Relaxed structures from a DFT study of CH2NH2 adsorbed on Sc/Si-terminated ScSi(010) (axes c < a < b)

They can include metastable forms and reference structures, such as a clean host or a free molecule. Learned potentials proposed many of the starting structures, and made any amorphous part.

A slab (CH4NSc32Si32), relaxed in rev-vdW-DF2 with the first 32 atoms held:
70
Lattice="10.8048 0 0 -0.896 10.7675 0 0 0 25" pbc="T T F"
Sc 0.619 0.673 6
Sc 6.022 0.673 6
Sc 3.096 3.365 6
Sc 8.499 3.365 6
Sc 0.171 6.057 6
Sc 5.574 6.057 6
Sc 2.648 8.749 6
Sc 8.051 8.749 6
Si 3.321 0.673 6.562
Si 8.723 0.673 6.562
Si 0.395 3.365 6.562
Si 5.798 3.365 6.562
Si 2.873 6.057 6.562
Si 8.275 6.057 6.562
Si -0.053 8.749 6.562
Si 5.35 8.749 6.562
Si 4.559 2.019 8.182
Si 9.961 2.019 8.182
Si 1.634 4.711 8.182
Si 7.036 4.711 8.182
Si 4.111 7.403 8.182
Si 9.514 7.403 8.182
Si 1.186 10.095 8.182
Si 6.588 10.095 8.182
Sc 1.858 2.019 8.744
Sc 7.26 2.019 8.744
Sc 4.335 4.711 8.744
Sc 9.738 4.711 8.744
Sc 1.41 7.403 8.744
Sc 6.812 7.403 8.744
Sc 3.887 10.095 8.744
Sc 9.289 10.095 8.744
Sc 9.953 2.029 10.929
Sc 1.634 4.71 10.936
Sc 7.036 4.712 10.937
Sc 4.123 7.396 10.927
Sc 9.521 7.41 10.947
Sc 1.186 10.095 10.948
Sc 6.589 10.095 10.937
Sc 4.552 2.013 10.951
Si 1.855 2.022 11.503
Si 7.249 2.019 11.496
Si 4.334 4.702 11.498
Si 9.739 4.725 11.498
Si 1.416 7.401 11.492
Si 6.827 7.406 11.499
Si 3.889 10.092 11.502
Si 9.289 10.098 11.498
Si 0.58 0.71 13.095
Si 2.683 8.711 13.091
Si 6.005 0.668 13.164
Si 3.091 3.354 13.165
Si 8.49 3.375 13.156
Si 0.178 6.081 13.166
Si 5.583 6.051 13.157
Si 8.077 8.757 13.171
Sc 8.707 0.688 13.562
Sc 0.381 3.382 13.571
Sc 5.793 3.36 13.584
Sc 2.885 6.05 13.567
Sc 8.282 6.065 13.582
Sc 5.368 8.736 13.569
Sc 3.256 0.611 13.739
Sc 0.023 8.817 13.719
N 0.404 9.624 15.827
C 1.645 10.488 15.766
H -0.409 10.253 15.878
H 2.49 9.845 16.07
H 2.459 0.526 16.527
H 0.367 9.046 16.675

A slab (CH4NSc32Si32), relaxed in rev-vdW-DF2 with the first 32 atoms held:
70
Lattice="10.8048 0 0 -0.896 10.7675 0 0 0 25" pbc="T T F"
Sc 0.619 0.673 6
Sc 6.022 0.673 6
Sc 3.096 3.365 6
Sc 8.499 3.365 6
Sc 0.171 6.057 6
Sc 5.574 6.057 6
Sc 2.648 8.749 6
Sc 8.051 8.749 6
Si 3.321 0.673 6.562
Si 8.723 0.673 6.562
Si 0.395 3.365 6.562
Si 5.798 3.365 6.562
Si 2.873 6.057 6.562
Si 8.275 6.057 6.562
Si -0.053 8.749 6.562
Si 5.35 8.749 6.562
Si 4.559 2.019 8.182
Si 9.961 2.019 8.182
Si 1.634 4.711 8.182
Si 7.036 4.711 8.182
Si 4.111 7.403 8.182
Si 9.514 7.403 8.182
Si 1.186 10.095 8.182
Si 6.588 10.095 8.182
Sc 1.858 2.019 8.744
Sc 7.26 2.019 8.744
Sc 4.335 4.711 8.744
Sc 9.738 4.711 8.744
Sc 1.41 7.403 8.744
Sc 6.812 7.403 8.744
Sc 3.887 10.095 8.744
Sc 9.289 10.095 8.744
Sc 4.557 2.017 10.937
Sc 9.96 2.018 10.947
Sc 7.017 4.725 10.925
Sc 4.112 7.402 10.935
Sc 9.514 7.403 10.937
Sc 1.203 10.078 10.928
Sc 1.619 4.695 10.953
Sc 6.603 10.108 10.954
Si 1.862 2.013 11.497
Si 7.254 2.025 11.494
Si 4.312 4.707 11.502
Si 9.728 4.717 11.491
Si 1.409 7.379 11.501
Si 6.812 7.419 11.502
Si 3.907 10.094 11.499
Si 9.297 10.089 11.498
Si 0.679 0.618 13.081
Si 8.44 3.42 13.074
Si 6.056 0.683 13.174
Si 3.056 3.351 13.176
Si 0.162 6.014 13.173
Si 5.558 6.068 13.159
Si 2.664 8.731 13.158
Si 8.06 8.776 13.175
Sc 3.349 0.653 13.562
Sc 5.77 3.379 13.567
Sc 2.861 6.043 13.589
Sc 8.258 6.074 13.568
Sc -0.033 8.721 13.569
Sc 5.36 8.759 13.589
Sc 8.835 0.787 13.708
Sc 0.258 3.225 13.75
C 9.742 1.793 15.639
N 0.141 2.636 15.916
H 0.969 2.038 16.011
H 8.861 2.321 16.043
H 9.835 0.814 16.162
H 0.071 3.2 16.767

A slab (CH4NSc32Si32), relaxed in rev-vdW-DF2 with the first 32 atoms held:
70
Lattice="10.8048 0 0 -0.896 10.7675 0 0 0 25" pbc="T T F"
Sc 0.619 0.673 6
Sc 6.022 0.673 6
Sc 3.096 3.365 6
Sc 8.499 3.365 6
Sc 0.171 6.057 6
Sc 5.574 6.057 6
Sc 2.648 8.749 6
Sc 8.051 8.749 6
Si 3.321 0.673 6.562
Si 8.723 0.673 6.562
Si 0.395 3.365 6.562
Si 5.798 3.365 6.562
Si 2.873 6.057 6.562
Si 8.275 6.057 6.562
Si -0.053 8.749 6.562
Si 5.35 8.749 6.562
Si 4.559 2.019 8.182
Si 9.961 2.019 8.182
Si 1.634 4.711 8.182
Si 7.036 4.711 8.182
Si 4.111 7.403 8.182
Si 9.514 7.403 8.182
Si 1.186 10.095 8.182
Si 6.588 10.095 8.182
Sc 1.858 2.019 8.744
Sc 7.26 2.019 8.744
Sc 4.335 4.711 8.744
Sc 9.738 4.711 8.744
Sc 1.41 7.403 8.744
Sc 6.812 7.403 8.744
Sc 3.887 10.095 8.744
Sc 9.289 10.095 8.744
Sc 4.561 2.02 10.937
Sc 9.962 2.019 10.949
Sc 7.028 4.721 10.929
Sc 4.112 7.404 10.936
Sc 9.514 7.403 10.936
Sc 1.198 10.088 10.927
Sc 6.596 10.103 10.948
Sc 1.627 4.705 10.951
Si 1.86 2.017 11.502
Si 7.261 2.022 11.498
Si 4.324 4.711 11.496
Si 9.735 4.714 11.503
Si 1.41 7.394 11.498
Si 6.815 7.417 11.498
Si 3.903 10.098 11.499
Si 9.296 10.093 11.492
Si 0.655 0.636 13.091
Si 8.461 3.402 13.095
Si 6.049 0.682 13.171
Si 3.081 3.361 13.164
Si 0.167 6.047 13.164
Si 5.566 6.067 13.156
Si 2.659 8.743 13.157
Si 8.058 8.774 13.166
Sc 3.339 0.661 13.569
Sc 5.783 3.38 13.562
Sc 2.868 6.052 13.584
Sc 8.261 6.074 13.571
Sc -0.04 8.742 13.567
Sc 5.357 8.757 13.582
Sc 8.8 0.741 13.722
Sc 0.333 3.305 13.739
N 9.192 1.552 15.829
C 10.432 2.416 15.765
H 8.379 2.182 15.881
H 0.475 1.773 16.062
H 10.355 3.218 16.53
H 9.156 0.974 16.677

A slab (CH4NSc32Si32), relaxed in rev-vdW-DF2 with the first 32 atoms held:
70
Lattice="10.8048 0 0 -0.896 10.7675 0 0 0 25" pbc="T T F"
Sc 0.619 0.673 6
Sc 6.022 0.673 6
Sc 3.096 3.365 6
Sc 8.499 3.365 6
Sc 0.171 6.057 6
Sc 5.574 6.057 6
Sc 2.648 8.749 6
Sc 8.051 8.749 6
Si 3.321 0.673 6.562
Si 8.723 0.673 6.562
Si 0.395 3.365 6.562
Si 5.798 3.365 6.562
Si 2.873 6.057 6.562
Si 8.275 6.057 6.562
Si -0.053 8.749 6.562
Si 5.35 8.749 6.562
Si 4.559 2.019 8.182
Si 9.961 2.019 8.182
Si 1.634 4.711 8.182
Si 7.036 4.711 8.182
Si 4.111 7.403 8.182
Si 9.514 7.403 8.182
Si 1.186 10.095 8.182
Si 6.588 10.095 8.182
Sc 1.858 2.019 8.744
Sc 7.26 2.019 8.744
Sc 4.335 4.711 8.744
Sc 9.738 4.711 8.744
Sc 1.41 7.403 8.744
Sc 6.812 7.403 8.744
Sc 3.887 10.095 8.744
Sc 9.289 10.095 8.744
Sc 4.568 2.026 10.935
Sc 9.988 2.02 10.938
Sc 1.635 4.685 10.938
Sc 7.034 4.736 10.941
Sc 4.104 7.395 10.929
Sc 9.488 7.404 10.941
Sc 1.18 10.084 10.935
Sc 6.595 10.102 10.932
Si 1.881 1.998 11.528
Si 7.276 2.035 11.463
Si 4.334 4.71 11.507
Si 9.737 4.712 11.49
Si 1.397 7.385 11.462
Si 6.79 7.424 11.526
Si 3.887 10.093 11.526
Si 9.29 10.095 11.506
Si 6.068 0.719 13.078
Si 8.504 3.372 13.149
Si 0.166 6.053 13.148
Si 2.61 8.695 13.078
Si 0.647 0.663 13.177
Si 3.109 3.342 13.174
Si 5.559 6.082 13.18
Si 8.02 8.762 13.183
Sc 8.741 0.691 13.557
Sc 0.396 3.366 13.575
Sc 5.81 3.378 13.572
Sc 2.858 6.042 13.565
Sc 8.274 6.058 13.577
Sc -0.066 8.734 13.568
Sc 5.267 8.806 13.722
Sc 3.405 0.601 13.767
N 4.621 9.735 15.777
C 3.299 10.481 15.786
H 5.36 10.453 15.79
H 2.525 9.726 16.019
H 4.194 0.427 16.637
H 4.755 9.192 16.642
